Relaxed structures from a DFT study of gaseous N2H2; name: diazene

They can include metastable forms and fragments. An ion may have rearranged or come apart. Learned potentials proposed many of the starting structures.

The neutral form of the molecule with SMILES N=N (2 H and 2 N atoms, singlet), relaxed in ωB97X-D3(BJ):
4
pbc="F F F"
N -0.456 0.244 -0.336
N 0.456 -0.244 0.336
H -1.342 -0.094 0.072
H 1.342 0.094 -0.071

The cation of the molecule with SMILES N=N (2 H and 2 N atoms, charge +1, doublet), relaxed in ωB97X-D3(BJ):
4
pbc="F F F"
N -0.509 0.194 -0.193
N 0.509 -0.194 0.193
H -1.441 -0.174 0.098
H 1.441 0.174 -0.098
